Relaxed structures: R-3m Th3N4(0001) on Fd-3m Si(111)

1 cell of Th3N4(0001) on 1 of Si(111), with [11-20] along [10-1]; the film is strained by −0.8% and −0.8% in the plane and +0.9% along its normal. The learned potential PET-MAD placed the film on the substrate, for up to three pairs of terminations. DFT then relaxed up to 6 Å on each side of the interface, with the rest of the substrate held and the rest of the film rigid, and the same atoms of each slab alone.

The interface (1 H, 8 N, 16 Si and 6 Th atoms), relaxed in r2SCAN+rVV10:
31
Lattice="3.8403 0 0 -1.9202 3.3258 0 0 0 56" pbc="T T F"
H 0.012 0.006 6.755
Si 0.009 0.004 8.248
Si 1.928 1.111 9.005
Si 1.929 1.112 11.354
Si 0.01 2.22 12.133
Si 0 2.217 14.48
Si 0 0 15.264
Si 0 0 17.615
Si 1.92 1.109 18.399
Si 1.92 1.109 20.751
Si 0 2.217 21.535
Si 0 2.217 23.887
Si 0 0 24.671
Si 3.835 0.001 27.024
Si 1.914 1.11 27.808
Si 1.911 1.111 30.16
Si -0.011 2.221 30.986
N -0.01 2.22 32.731
Th 1.91 1.112 33.709
N 3.834 0 35.169
Th -0.012 2.22 36.656
N 1.916 1.107 37.838
Th 1.916 3.324 39.691
N -0.004 2.216 40.284
N 1.916 3.324 42.156
Th -0.004 2.215 42.749
N 1.916 1.107 44.602
Th 1.902 3.315 45.807
N 0.004 2.22 47.026
Th 1.908 1.096 48.857
N 1.908 3.315 49.457

The strained slab of R-3m Th3N4(0001) alone (8 N and 6 Th atoms), relaxed in r2SCAN+rVV10:
14
Lattice="3.8403 0 0 -1.9202 3.3258 0 0 0 30.24" pbc="T T F"
N -0.011 2.216 6.939
Th 1.909 1.108 7.496
N 1.91 3.321 9.332
Th -0.01 2.216 10.527
N 1.91 1.104 11.736
Th 1.909 3.321 13.589
N -0.011 2.213 14.182
N 1.91 3.321 16.054
Th -0.011 2.212 16.647
N 1.91 1.104 18.5
Th 1.895 3.312 19.705
N -0.002 2.216 20.924
Th 1.902 1.093 22.755
N 1.901 3.312 23.355
